Relaxed point defects in SrCa3Se4 (Cmmm)

Each is one defect in a periodic cell, named by the atoms that it adds and removes. Nearby atoms may have rearranged, and its site needn't be the most stable one. Unless it was free, the lattice is the bulk crystal's, which may come from another functional.

One Se vacancy (Ca18Se23Sr6, charge +2), loosely relaxed in r2SCAN+rVV10:
47
Lattice="-4.2407 5.9951 8.4784 -4.2407 -5.9951 8.4784 8.4814 0 8.4784" pbc="T T T"
Sr 0.011 0.004 4.234
Ca -1.914 -3.012 6.154
Se 2.2 0.006 6.348
Se -2.22 -0.065 6.381
Ca -2.105 2.997 6.356
Se -0.072 -3.052 8.46
Sr 0.015 -0.009 8.469
Ca 4.23 0.004 8.483
Se -0.001 3.05 8.457
Se -2.068 -5.941 10.563
Ca 2.133 -2.996 10.569
Se -2.217 -0.064 10.551
Se 2.196 -0.005 10.606
Se 6.306 0.044 10.585
Ca -2.075 3.004 10.574
Ca 2.103 2.999 10.592
Ca -1.973 -3.004 10.728
Se -4.255 -2.954 12.644
Se -4.176 2.938 12.626
Se -0.001 -3.048 12.713
Ca -4.227 -0.02 12.694
Sr -0.001 0.023 12.713
Ca 4.227 -0.02 12.73
Se -0.001 3.053 12.712
Ca -0.002 5.976 12.713
Se 4.253 -2.954 12.78
Se 4.173 2.937 12.799
Ca 1.97 -3.004 14.697
Se -6.307 0.044 14.839
Se -2.197 -0.005 14.82
Ca -2.105 2.999 14.832
Ca 2.072 3.003 14.85
Se 2.065 -5.941 14.862
Ca -2.134 -2.996 14.856
Se 2.216 -0.067 14.875
Ca -4.232 0.006 16.943
Se 0.071 -3.054 16.965
Sr -0.017 -0.011 16.956
Ca 4.24 0.178 16.952
Se -0.002 3.047 16.967
Se 4.239 2.982 16.951
Sr 4.24 5.914 16.951
Se 2.217 -0.067 19.044
Se -2.202 0.006 19.078
Ca 2.103 2.997 19.069
Ca 1.911 -3.013 19.272
Sr -0.013 0.003 21.191

One Se vacancy (Ca18Se23Sr6, charge +1, atomic moments summing to 0.2 μB), relaxed in r2SCAN+rVV10:
47
Lattice="-4.2407 5.9951 8.4784 -4.2407 -5.9951 8.4784 8.4814 0 8.4784" pbc="T T T"
Sr 0.003 0.001 4.236
Ca -2.028 -3.009 6.266
Se -2.209 -0.036 6.37
Se 2.196 0 6.35
Se 6.294 0.024 6.367
Ca -2.117 2.998 6.36
Se -0.033 -3.053 8.469
Sr 0.008 -0.004 8.472
Ca 4.234 0 8.478
Se -0.001 3.048 8.466
Ca 2.129 -2.999 10.581
Se -2.207 -0.036 10.571
Se 2.194 -0.005 10.599
Se 6.294 0.019 10.59
Ca -2.104 3.001 10.584
Ca 2.111 2.997 10.592
Ca -2.051 -3.007 10.657
Se -4.251 -2.952 12.679
Se -0.001 -3.048 12.713
Se 4.248 -2.95 12.745
Ca -4.235 -0.013 12.705
Sr -0.001 0.012 12.712
Ca 4.233 -0.012 12.719
Se -4.221 2.941 12.683
Se 4.218 2.941 12.743
Se -0.001 3.05 12.712
Ca -0.001 5.983 12.713
Ca -2.131 -2.999 14.843
Ca 2.05 -3.005 14.768
Se -6.295 0.018 14.834
Se -2.196 -0.004 14.826
Ca -2.112 2.996 14.833
Ca 2.102 3 14.842
Se 2.205 -0.036 14.852
Ca -4.235 0 16.947
Sr 4.241 -5.968 16.952
Se 0.031 -3.051 16.955
Sr -0.01 -0.004 16.953
Ca 4.239 0.07 16.952
Se -0.002 3.048 16.959
Se 4.24 2.976 16.951
Se -6.296 0.022 19.06
Se -2.198 0.001 19.075
Se 2.206 -0.036 19.056
Ca 2.115 2.998 19.065
Ca 2.025 -3.009 19.159
Sr -0.006 0.002 21.19

One Ca vacancy (Ca17Se24Sr6, charge -1, atomic moments summing to 0.6 μB), relaxed in r2SCAN+rVV10:
47
Lattice="-4.2407 5.9951 8.4784 -4.2407 -5.9951 8.4784 8.4814 0 8.4784" pbc="T T T"
Sr 0.029 0.06 4.22
Ca -2.099 -2.988 6.414
Se -2.197 0.002 6.353
Se 2.202 0.002 6.359
Se 6.3 -0.012 6.372
Ca -2.121 3.006 6.371
Se 0.085 -3.065 8.401
Sr -4.202 -5.931 8.516
Sr -0.024 -0.059 8.492
Ca -4.231 -0.013 8.488
Ca 4.243 0.001 8.476
Se 0.014 3.037 8.481
Ca 2.064 -3.011 10.578
Se 2.198 -0.008 10.594
Se 6.287 0.012 10.598
Se -2.217 0.095 10.589
Ca -2.118 3 10.596
Ca 2.122 2.988 10.587
Se -2.019 5.904 10.602
Ca -0.006 -5.98 12.703
Se 4.247 -2.941 12.706
Sr -0.034 -0.062 12.676
Ca -4.233 -0.03 12.705
Ca 4.242 0.001 12.716
Se 4.231 2.949 12.708
Se -4.251 2.96 12.71
Se 0.019 3.025 12.719
Se 0.068 -3.078 12.774
Se -4.322 -2.928 12.791
Ca -2.137 -3.003 14.778
Ca 2.122 -2.996 14.835
Se -6.293 0.02 14.843
Se -2.185 -0.016 14.826
Se 2.185 0.016 14.821
Ca -2.116 2.993 14.821
Ca 2.123 2.999 14.834
Se 4.177 -2.915 16.896
Sr -0.001 -0.005 16.946
Se -0.001 -3.052 16.963
Ca -4.245 0.032 16.965
Se 0.015 3.048 16.961
Se 4.226 2.972 16.951
Ca 2.181 -2.98 19.092
Se -2.18 -0.013 19.077
Se 2.184 0.017 19.071
Ca 2.124 3.011 19.083
Sr 0.005 0.006 21.203

One interstitial Sr atom (Ca18Se24Sr7, charge +2), loosely relaxed in r2SCAN+rVV10:
49
Lattice="-4.2407 5.9951 8.4784 -4.2407 -5.9951 8.4784 8.4814 0 8.4784" pbc="T T T"
Sr -0.019 -0.036 4.246
Ca -2.021 2.965 6.349
Ca -2.21 -3.031 6.355
Se -2.188 -0.035 6.371
Se 2.116 0.04 6.391
Ca -4.203 -0.07 8.5
Sr -0.047 -0.029 8.535
Se -4.188 2.9 8.491
Se 0.015 3.004 8.465
Sr -4.222 5.96 8.462
Se -0.122 -3.1 8.57
Ca 4.23 0.194 8.785
Ca -2.144 2.95 10.547
Ca 2.171 3.013 10.512
Ca -2.203 -2.997 10.61
Se -2.212 -0.026 10.626
Se 6.341 -0.032 10.606
Se -2.102 5.963 10.577
Ca 2.06 -2.985 10.682
Se 2.165 0.004 10.658
Ca 0.004 -5.805 12.406
Se 0.04 2.963 12.443
Se 4.366 2.897 12.612
Se -4.22 -2.99 12.725
Se -0.043 -3.021 12.738
Se 4.226 -2.99 12.722
Ca -4.278 -0.069 12.686
Ca 4.301 -0.088 12.708
Sr -0.029 -0.017 12.728
Se -4.293 2.899 12.69
Ca 2.649 2.702 14.749
Se 2.138 -5.934 14.791
Ca -2.138 -2.992 14.849
Ca 2.137 -2.984 14.818
Se -2.223 -0.055 14.846
Se 2.221 -0.052 14.819
Se -6.295 -0.038 14.815
Sr 0.014 4.266 14.84
Ca -2.638 2.709 14.909
Se 0.038 -3.019 16.931
Se 4.225 -2.99 16.935
Sr 0.027 -0.016 16.939
Ca -4.299 -0.085 16.956
Se -0.059 2.963 17.233
Ca 2.206 -2.997 19.049
Se -2.169 0.001 19.011
Se 2.213 -0.027 19.036
Ca 2.141 2.95 19.111
Sr 0.051 -0.026 21.124

Se in place of one Sr atom (Ca18Se25Sr5, charge +2), relaxed in r2SCAN+rVV10:
48
Lattice="-4.2407 5.9951 8.4784 -4.2407 -5.9951 8.4784 8.4814 0 8.4784" pbc="T T T"
Sr -0.013 0.003 4.258
Se 2.227 0.002 6.319
Ca -2.115 -2.996 6.352
Se -2.226 0.002 6.369
Ca -2.115 3 6.351
Se 6.511 -0.002 6.553
Se -4.233 -5.993 8.483
Se -0.014 -3.046 8.476
Sr 0.03 0.004 8.467
Ca 4.24 0.001 8.469
Se -0.016 3.054 8.477
Se 6.527 0 10.363
Ca -2.118 -2.988 10.595
Ca 2.125 -2.991 10.58
Se -2.212 0.003 10.554
Se 2.228 0.002 10.602
Ca -2.119 2.995 10.593
Ca 2.125 2.993 10.58
Ca 0.023 -5.993 12.739
Se -0.002 -3.08 12.71
Se -4.258 -2.927 12.717
Se 4.256 -2.927 12.705
Ca -4.215 0.003 12.682
Sr -0.002 0.002 12.712
Ca 4.206 0.002 12.745
Se -4.258 2.933 12.716
Se 4.256 2.93 12.703
Se -0.002 3.085 12.71
Ca -2.127 -2.991 14.842
Ca 2.116 -2.996 14.829
Se -2.231 0.002 14.82
Ca -2.127 2.994 14.841
Ca 2.115 2.995 14.827
Se 2.209 0.001 14.87
Se -6.52 0.003 15.048
Se 0.013 -3.049 16.946
Ca -4.243 0.004 16.95
Se 0.012 3.051 16.946
Se 4.238 3.266 16.949
Se 4.241 -3.261 16.952
Sr -0.034 0.001 16.956
Ca 4.239 0.002 16.952
Se -6.534 0.006 18.85
Ca 2.113 -2.995 19.069
Se -2.236 0.001 19.103
Se 2.221 0.001 19.053
Ca 2.112 2.996 19.069
Sr 0.009 0.002 21.166

Se in place of one Sr atom (Ca18Se25Sr5, charge -4), relaxed in r2SCAN+rVV10:
48
Lattice="-4.2407 5.9951 8.4784 -4.2407 -5.9951 8.4784 8.4814 0 8.4784" pbc="T T T"
Sr 0 0.003 3.874
Ca -2.168 -3.012 6.32
Se 2.158 -0.041 6.324
Se -2.129 0.102 6.251
Ca -2.135 3.073 6.333
Se 6.345 -0.023 6.434
Se 0.005 -3.082 8.433
Sr -0.052 -0.032 8.41
Se 0.052 3.01 8.438
Ca 4.24 -0.051 8.471
Se -4.229 -5.204 9.511
Ca -2.361 -3.327 10.333
Ca -2.122 3.034 10.534
Ca 2.095 -3.026 10.603
Se -2.193 0.025 10.555
Se 2.073 -0.019 10.572
Ca 2.125 2.974 10.615
Se 5.792 -0.219 10.785
Se -1.55 5.773 10.803
Se 0.005 -3.072 12.708
Se 4.178 -3.011 12.705
Se -4.214 -2.922 12.731
Ca -4.24 -0.02 12.658
Sr -0.06 -0.046 12.686
Se -4.232 2.943 12.676
Se 4.222 2.927 12.7
Se 0.038 2.974 12.756
Ca 4.096 -0.023 12.856
Ca 0.161 5.96 12.867
Ca -2.121 -3.051 14.772
Ca 2.148 -3.059 14.847
Se -6.195 0.016 14.771
Se -2.186 -0.029 14.833
Se 2.063 0.071 14.838
Ca -2.132 2.978 14.783
Ca 2.16 3.064 14.873
Se 4.241 -2.398 16.618
Se -0.025 -3.094 16.933
Ca -4.27 -0.042 16.949
Ca 4.249 0.27 16.903
Se -0.065 2.999 16.925
Se 4.254 3.088 16.925
Sr 0.009 -0.048 16.979
Ca 2.368 -3.335 18.809
Ca 2.122 3.026 19.017
Se -2.096 -0.022 19.086
Se 2.191 0.024 19.054
Sr 0.046 -0.04 21.278

Se in place of one Sr atom (Ca18Se25Sr5, charge -1, atomic moments summing to 0.6 μB), loosely relaxed in r2SCAN+rVV10:
48
Lattice="-4.2407 5.9951 8.4784 -4.2407 -5.9951 8.4784 8.4814 0 8.4784" pbc="T T T"
Sr -0.009 -0.001 4.155
Ca -2.162 -3.027 6.384
Se 6.024 -0.127 6.362
Se -2.172 -0.011 6.352
Se 2.197 -0.01 6.363
Ca -2.146 2.997 6.415
Se 0.012 -3.056 8.488
Sr -0.003 -0.01 8.469
Ca -4.223 0.053 8.494
Se -4.239 2.928 8.473
Se 0.027 3.035 8.498
Se -4.204 -2.834 8.561
Ca 4.201 -0.023 8.597
Ca -2.125 -3.049 10.599
Ca 2.116 -3.005 10.616
Se -2.158 0.001 10.602
Se 2.151 -0.004 10.635
Se 6.252 0.013 10.611
Ca 2.118 2.991 10.631
Ca -2.163 3.053 10.554
Ca -0.097 5.991 12.614
Se 0.021 -3.06 12.745
Se -4.233 -2.944 12.747
Se 4.246 -2.934 12.683
Ca -4.196 0.001 12.669
Sr -0.011 -0.01 12.747
Ca 4.262 0.002 12.717
Se -4.242 2.943 12.729
Se 0.002 3.04 12.735
Se 4.234 2.963 12.748
Ca -2.111 -3.014 14.848
Se -6.125 -0.025 14.835
Se 2.198 -0.047 14.844
Ca -2.122 2.994 14.837
Ca 2.217 -3.064 14.88
Se -2.192 -0.01 14.861
Ca 2.153 2.927 14.899
Se 0.011 -3.073 16.971
Ca -4.247 -0.01 17.014
Sr 0.016 -0.027 16.974
Se -0.024 3.019 16.977
Se -6.308 0.002 19.036
Ca 2.167 3.066 19.031
Ca 2.148 -3.052 19.083
Se -2.173 -0.011 19.1
Se 2.197 -0.002 19.09
Sr 0.03 0.018 21.209
Se -0.229 0.423 24.172

Se in place of one Sr atom (Ca18Se25Sr5, charge -3, atomic moments summing to 0.6 μB), relaxed in r2SCAN+rVV10:
48
Lattice="-4.2407 5.9951 8.4784 -4.2407 -5.9951 8.4784 8.4814 0 8.4784" pbc="T T T"
Sr -0.006 0.025 3.918
Ca -2.156 -3.04 6.328
Se 2.154 -0.041 6.321
Se -2.139 0.064 6.274
Se 6.309 -0.026 6.398
Ca -2.146 3.063 6.361
Se -0.001 -3.087 8.443
Sr -0.033 -0.039 8.417
Ca 4.258 -0.058 8.464
Se 0.037 3.002 8.457
Se -4.233 3.084 8.479
Se -4.125 -4.901 9.33
Ca -2.24 -3.182 10.462
Ca 2.103 -3.042 10.585
Se -2.195 -0.027 10.566
Se 2.118 -0.037 10.573
Ca -2.117 2.989 10.562
Ca 2.129 2.96 10.607
Se 5.943 -0.193 10.736
Se -1.703 5.762 10.774
Se -0.021 -3.082 12.683
Se 4.185 -3.014 12.688
Ca -4.247 -0.019 12.689
Sr -0.036 -0.044 12.695
Se -4.24 2.941 12.687
Se 4.247 2.913 12.687
Se 0.037 2.968 12.743
Se -4.226 -2.927 12.756
Ca 4.143 -0.042 12.803
Ca 0.108 5.936 12.815
Ca -2.127 -3.05 14.798
Ca 2.104 -3.075 14.805
Se -6.219 0.004 14.778
Se -2.189 -0.033 14.839
Se 2.101 0.053 14.827
Ca -2.129 2.974 14.79
Ca 2.165 3.052 14.868
Se 4.187 -2.449 16.606
Se -0.016 -3.102 16.935
Ca 4.244 0.252 16.923
Se -0.049 2.993 16.926
Sr 0.009 -0.052 16.969
Ca -4.301 -0.046 16.954
Ca 2.296 -3.229 18.903
Ca 2.114 2.998 19.032
Se -2.137 -0.038 19.073
Se 2.19 -0.021 19.062
Sr 0.027 -0.048 21.273

Se in place of one Ca atom (Ca17Se25Sr6, charge -2), loosely relaxed in r2SCAN+rVV10:
48
Lattice="-4.2407 5.9951 8.4784 -4.2407 -5.9951 8.4784 8.4814 0 8.4784" pbc="T T T"
Sr -0.072 -0.016 4.314
Ca -2.133 -2.971 6.437
Se -2.235 0.039 6.391
Se 2.205 -0.008 6.36
Se 6.328 0.009 6.388
Ca -2.195 3.047 6.451
Se 0.119 -3.063 8.361
Se 0.045 3.031 8.439
Sr -0.032 -0.057 8.506
Ca -4.248 0.02 8.5
Ca 4.259 0.022 8.458
Sr -4.144 -5.817 8.627
Se -1.744 5.637 10.405
Ca 2.086 -2.993 10.568
Se -2.214 0.022 10.592
Se 2.217 0.017 10.566
Se 6.256 0.007 10.608
Ca -2.126 2.85 10.597
Ca 2.132 3.02 10.562
Se -2.769 -4.251 11.195
Sr 0.009 -0.031 12.643
Ca -0.009 -5.905 12.689
Se 4.278 -2.917 12.684
Ca -4.228 0.034 12.686
Ca 4.227 0.026 12.717
Se -4.252 2.959 12.708
Se 4.235 2.972 12.702
Se 0.041 3.061 12.705
Se 0.183 -3.009 12.776
Se -4.466 -2.796 12.9
Ca -2.101 -3.032 14.662
Ca 2.137 -2.964 14.816
Se -2.122 -0.011 14.761
Se -6.296 0.058 14.849
Se 2.19 0.081 14.811
Ca -2.08 3.009 14.797
Ca 2.132 3.042 14.827
Se 4.125 -2.831 16.801
Ca -4.111 0.034 16.824
Se -0.007 -3.037 16.946
Sr 0.029 0.002 16.926
Se 0.024 3.062 16.94
Se 4.199 3.02 16.987
Ca 2.228 -2.984 19.062
Se -2.137 0.016 19.054
Se 2.178 0.032 19.073
Ca 2.109 3.024 19.074
Sr 0.008 0.028 21.215

Se in place of one Ca atom (Ca17Se25Sr6, charge -4), relaxed in r2SCAN+rVV10:
48
Lattice="-4.2407 5.9951 8.4784 -4.2407 -5.9951 8.4784 8.4814 0 8.4784" pbc="T T T"
Sr 0.185 0.284 4.081
Se -2.149 0.063 6.316
Ca -2.106 -2.923 6.385
Se 2.244 0.007 6.36
Se 6.331 -0.006 6.374
Ca -2.261 3.045 6.577
Se 0.146 -3.076 8.36
Sr -0.019 -0.08 8.478
Ca -4.211 0.003 8.45
Ca 4.285 0.023 8.474
Se 0.09 2.956 8.544
Sr -4.072 -5.695 8.666
Se -3.22 -3.683 10.609
Ca 2.063 -3.009 10.553
Se -2.206 0.001 10.582
Se 2.215 -0.007 10.582
Se 6.245 0 10.61
Ca -2.089 2.816 10.625
Ca 2.164 2.986 10.606
Se -1.774 5.478 10.599
Se 4.239 -2.942 12.596
Se 0.003 -3.079 12.652
Sr -0.032 -0.079 12.651
Ca -4.204 0.018 12.747
Ca 4.26 0.015 12.724
Se -4.237 3.014 12.724
Se 4.256 2.963 12.735
Se 0.082 2.982 12.767
Se -4.498 -2.713 13.314
Ca 1.974 -3.003 14.658
Ca -2.121 -2.991 14.805
Se 2.156 0.095 14.772
Ca -2.086 3.018 14.795
Ca 2.147 3.029 14.843
Se -2.125 0.021 14.855
Se -6.304 0.125 14.888
Se 3.996 -2.718 16.377
Se 0.033 3.054 16.95
Se 0.01 -3.041 16.962
Ca -4.224 -0.018 16.976
Sr 0.07 -0.01 16.952
Se 4.168 3.012 17.03
Ca 2.582 -2.959 19.091
Se -2.104 -0.01 19.074
Se 2.233 0.042 19.088
Ca 2.14 3.057 19.101
Ca -4.217 -0.014 21.16
Sr 0.054 0.007 21.232

Se in place of one Ca atom (Ca17Se25Sr6, charge -1, atomic moments summing to 0.6 μB), loosely relaxed in r2SCAN+rVV10:
48
Lattice="-4.2407 5.9951 8.4784 -4.2407 -5.9951 8.4784 8.4814 0 8.4784" pbc="T T T"
Sr -0.034 0.017 4.248
Se 2.202 0.029 6.323
Ca -2.09 -2.977 6.409
Se -2.199 0.027 6.359
Se 6.339 -0.01 6.398
Ca -2.184 3.019 6.439
Se 0.11 -3.053 8.376
Ca -4.222 0.022 8.496
Sr -0.024 -0.044 8.496
Ca 4.242 0.009 8.466
Se 0.016 3.068 8.468
Sr -4.207 -5.904 8.551
Se -1.808 5.78 10.534
Ca 2.072 -3 10.582
Se -2.209 0.043 10.588
Se 2.208 0.01 10.575
Se 6.257 -0.005 10.601
Ca -2.129 2.875 10.598
Ca 2.132 3.01 10.58
Se -2.912 -4.045 10.871
Se 4.271 -2.932 12.706
Sr -0.004 -0.052 12.653
Ca 4.231 0.007 12.719
Ca -4.206 0.052 12.688
Se -4.243 2.983 12.701
Se 4.25 2.959 12.712
Se 0.031 3.058 12.7
Ca 0.091 -5.948 12.758
Se 0.095 -3.059 12.771
Se -4.366 -2.832 12.882
Ca -2.066 -2.988 14.788
Ca 2.113 -2.98 14.795
Se -2.13 0.004 14.789
Se 2.198 0.041 14.822
Ca -2.085 3.02 14.808
Ca 2.128 3.008 14.83
Se -6.276 0.029 14.857
Se 4.151 -2.864 16.82
Sr 0.03 0.01 16.941
Ca -4.123 0.052 16.864
Se 0.023 3.06 16.948
Se 0.012 -3.041 16.968
Se 4.211 2.996 16.981
Ca 2.171 -3.002 19.067
Se -2.14 0.004 19.068
Se 2.2 0.007 19.077
Ca 2.104 3.011 19.083
Sr 0.026 0.019 21.209

Se in place of one Ca atom (Ca17Se25Sr6, charge -3, atomic moments summing to 0.6 μB), relaxed in r2SCAN+rVV10:
48
Lattice="-4.2407 5.9951 8.4784 -4.2407 -5.9951 8.4784 8.4814 0 8.4784" pbc="T T T"
Sr 0.145 0.257 4.085
Ca -2.03 -2.957 6.306
Se -2.141 0.038 6.312
Se 2.234 0.001 6.355
Se 6.341 -0.018 6.389
Ca -2.221 3.019 6.56
Se 0.122 -3.072 8.364
Sr -0.012 -0.062 8.478
Ca -4.177 -0.048 8.489
Ca 4.273 -0.006 8.469
Sr -4.1 -5.73 8.645
Se 0.092 3 8.555
Se -3.498 -3.333 10.599
Ca 2.056 -3.017 10.557
Se 2.218 -0.012 10.586
Se 6.248 -0.024 10.602
Se -2.166 0.095 10.582
Ca -2.058 2.923 10.619
Ca 2.154 2.981 10.62
Se -1.839 5.67 10.6
Se 4.247 -2.951 12.593
Se 0 -3.081 12.684
Sr -0.018 -0.065 12.66
Ca -4.171 -0.034 12.7
Ca 4.262 -0.013 12.727
Se -4.211 3.005 12.688
Se 4.264 2.951 12.741
Se 0.085 3.008 12.762
Se -4.386 -2.814 13.301
Ca 2.018 -3.01 14.673
Se -2.122 0.008 14.846
Se 2.188 0.049 14.802
Ca -2.088 3.006 14.796
Ca -2.063 -3.001 14.865
Se -6.271 0.059 14.87
Ca 2.151 3.011 14.859
Se 4.127 -2.819 16.365
Se 0.028 3.047 16.947
Se 0.04 -3.048 16.988
Ca -4.205 -0.002 16.967
Sr 0.058 0.004 16.954
Se 4.191 3.002 17.017
Ca 2.249 -2.983 19.101
Se -2.115 -0.018 19.082
Se 2.224 0.011 19.086
Ca 2.142 3.026 19.084
Ca -4.206 -0.004 21.181
Sr 0.051 0.012 21.237

Sr in place of one Se atom (Ca18Se23Sr7, charge +2), relaxed in r2SCAN+rVV10:
48
Lattice="-4.2407 5.9951 8.4784 -4.2407 -5.9951 8.4784 8.4814 0 8.4784" pbc="T T T"
Sr -0.011 -0.053 4.247
Ca -1.873 -3.2 6.116
Se 6.264 -0.04 6.346
Ca -2.092 3.035 6.343
Se 2.187 -0.058 6.351
Se -2.293 -0.097 6.466
Sr -4.106 -1.821 8.4
Sr -4.241 -5.686 8.48
Se -0.068 -3.103 8.458
Sr 0.026 -0.06 8.47
Ca 4.221 -0.049 8.488
Se -0.007 2.992 8.462
Se -2.281 -0.125 10.463
Ca 2.134 -3.052 10.58
Se 2.177 -0.063 10.622
Se 6.25 -0.033 10.642
Ca 2.102 2.945 10.596
Ca -2.047 3.049 10.578
Se -2.027 5.946 10.614
Ca -1.956 -3.189 10.767
Se -4.162 2.878 12.587
Se 0.008 -3.093 12.728
Se -4.253 -3.014 12.661
Ca -4.206 -0.09 12.674
Ca 4.206 -0.064 12.747
Sr -0.002 -0.042 12.718
Se -0.002 2.978 12.715
Ca -0.002 5.913 12.719
Se 4.255 -2.999 12.788
Se 4.174 2.889 12.802
Ca 1.949 -3.171 14.725
Se -6.249 -0.056 14.781
Se -2.187 -0.054 14.81
Ca -2.108 2.944 14.832
Ca 2.055 3.056 14.83
Ca -2.145 -3.054 14.859
Se 2.279 -0.121 14.965
Ca -4.232 -0.051 16.943
Se 4.241 3.434 16.94
Se 0.012 -3.106 16.971
Sr -0.033 -0.065 16.96
Ca 4.168 0.893 16.998
Se 0.001 2.991 16.964
Se 2.28 -0.11 18.97
Se -2.196 -0.046 19.08
Ca 2.064 3.067 19.087
Ca 1.921 -3.149 19.242
Sr 0.002 -0.049 21.185

Sr in place of one Se atom (Ca18Se23Sr7, charge +4), loosely relaxed in r2SCAN+rVV10:
48
Lattice="-4.2407 5.9951 8.4784 -4.2407 -5.9951 8.4784 8.4814 0 8.4784" pbc="T T T"
Sr 0.012 -0.058 4.23
Ca -1.609 -3.394 5.779
Se 2.191 -0.048 6.346
Se -2.213 0.03 6.385
Se 6.254 0.039 6.435
Ca -2.118 3 6.352
Sr -3.353 -2.055 7.931
Se -0.391 -3.067 8.367
Se 0.037 3.026 8.43
Sr 0.06 -0.01 8.465
Ca 4.188 -0.021 8.521
Se -2.35 -0.287 10.366
Ca -1.964 3.067 10.467
Ca 2.133 -3.024 10.645
Se 6.266 0.056 10.624
Ca 2.091 2.977 10.618
Se 2.167 -0.072 10.654
Ca -1.937 -3.157 10.926
Se -4 2.856 12.39
Se -4.279 -3.028 12.637
Ca -4.2 -0.151 12.638
Sr -0.007 -0.017 12.737
Se 0.001 3.003 12.708
Ca -0.005 5.933 12.733
Se 0.033 -3.069 12.763
Ca 4.204 -0.003 12.774
Se 4.107 2.922 12.847
Se 4.302 -2.956 13.045
Ca 1.854 -3.081 14.777
Se -6.312 -0.073 14.826
Se -2.219 -0.014 14.8
Ca -2.069 2.972 14.788
Ca -2.143 -3.034 14.873
Ca 2.027 3.054 14.873
Se 2.297 -0.188 15.022
Ca -4.243 -0.025 16.935
Se 4.219 3.244 16.939
Sr 4.21 -5.925 16.98
Se 0.025 -3.079 17.02
Sr -0.075 -0.034 16.986
Se -0.061 3.019 17.003
Ca 3.976 0.651 17.164
Se -6.302 0.015 19.044
Se -2.242 0.024 19.091
Se 2.116 -0.028 19.137
Ca 2.026 3.108 19.074
Ca 1.831 -3.021 19.337
Sr -0.095 -0.026 21.245

Sr in place of one Se atom (Ca18Se23Sr7, charge +3, atomic moments summing to 0.2 μB), loosely relaxed in r2SCAN+rVV10:
48
Lattice="-4.2407 5.9951 8.4784 -4.2407 -5.9951 8.4784 8.4814 0 8.4784" pbc="T T T"
Sr -0.002 -0.057 4.228
Ca -1.659 -3.36 5.816
Se 2.18 -0.052 6.347
Ca -2.129 3.007 6.347
Se -2.223 0.031 6.386
Se 6.237 -0.008 6.404
Sr -3.382 -2.06 8.032
Se -0.333 -3.067 8.39
Se 0.017 3.022 8.446
Sr 0.047 -0.009 8.464
Ca 4.191 -0.027 8.512
Se -2.323 -0.245 10.406
Ca -1.991 3.057 10.486
Ca 2.123 -3.026 10.643
Se 2.159 -0.069 10.642
Se 6.24 0.012 10.642
Ca 2.096 2.974 10.616
Ca -1.967 -3.178 10.934
Se -4.029 2.861 12.43
Ca -4.206 -0.145 12.649
Se -4.27 -3.026 12.692
Sr -0.008 -0.026 12.74
Se -0.004 2.991 12.706
Ca -0.006 5.924 12.736
Se 0.043 -3.08 12.791
Ca 4.203 -0.007 12.764
Se 4.167 2.923 12.777
Se 4.29 -2.959 12.973
Se -6.302 -0.066 14.817
Se -2.221 -0.015 14.808
Ca -2.079 2.967 14.797
Ca 2.055 3.043 14.837
Ca 1.923 -3.106 14.856
Ca -2.148 -3.034 14.883
Se 2.271 -0.138 14.988
Ca -4.253 -0.031 16.941
Se 4.214 3.279 16.94
Sr 4.18 -5.816 16.988
Se -0.033 -3.084 17.008
Sr -0.069 -0.043 16.981
Se -0.058 3.013 16.988
Ca 4 0.669 17.127
Se -6.293 -0.013 19.064
Se -2.239 0.018 19.086
Se 2.135 -0.011 19.116
Ca 2.026 3.095 19.071
Ca 1.955 -3.045 19.201
Sr -0.083 -0.031 21.234

Ca in place of one Se atom (Ca19Se23Sr6, charge +2), loosely relaxed in r2SCAN+rVV10:
48
Lattice="-4.2407 5.9951 8.4784 -4.2407 -5.9951 8.4784 8.4814 0 8.4784" pbc="T T T"
Sr 0.086 0.009 0.134
Sr -0.013 0.002 4.232
Ca -2.189 -3.006 6.335
Se 2.168 -0.076 6.392
Se -2.213 -0.024 6.356
Ca -2.203 2.961 6.352
Se 6.429 -0.023 6.525
Se -0.02 2.968 8.44
Sr -0.042 -0.06 8.471
Ca 4.256 -0.026 8.541
Se -4.253 2.97 8.506
Se -0.12 -3.198 8.55
Ca -0.8 -5.034 10.612
Ca 2.195 -2.977 10.577
Ca -2.524 -2.5 10.598
Se 2.184 -0.047 10.563
Se 6.281 -0.006 10.625
Se -2.23 0.209 10.581
Ca 2.084 2.928 10.58
Ca -2.143 3.098 10.613
Se -0.086 -3.196 12.639
Sr 0.043 -0.051 12.646
Se 4.191 -2.98 12.713
Se -4.319 -2.92 12.744
Ca 4.228 -0.024 12.718
Ca -4.324 0.07 12.677
Se 4.18 2.925 12.703
Se -4.266 2.971 12.747
Se 0.003 2.98 12.739
Ca 0.19 5.745 13.196
Se -2.107 -0.061 14.671
Ca -2.134 -3.097 14.809
Se -6.345 -0.012 14.808
Se 2.153 -0.043 14.812
Ca -2.132 2.937 14.821
Ca 2.105 -3.01 14.854
Ca 2.148 2.922 14.881
Ca -4.102 -0.253 16.485
Se -0.051 -3.076 16.93
Se 4.17 -2.917 16.94
Sr -0.029 -0.035 16.931
Ca 4.171 0.058 16.906
Se -0.026 3.012 16.943
Ca 2.031 -3.016 19.073
Se -2.381 -0.046 19.059
Se 2.139 -0.008 19.054
Ca 2.103 2.999 19.083
Sr -0.037 -0.03 21.177
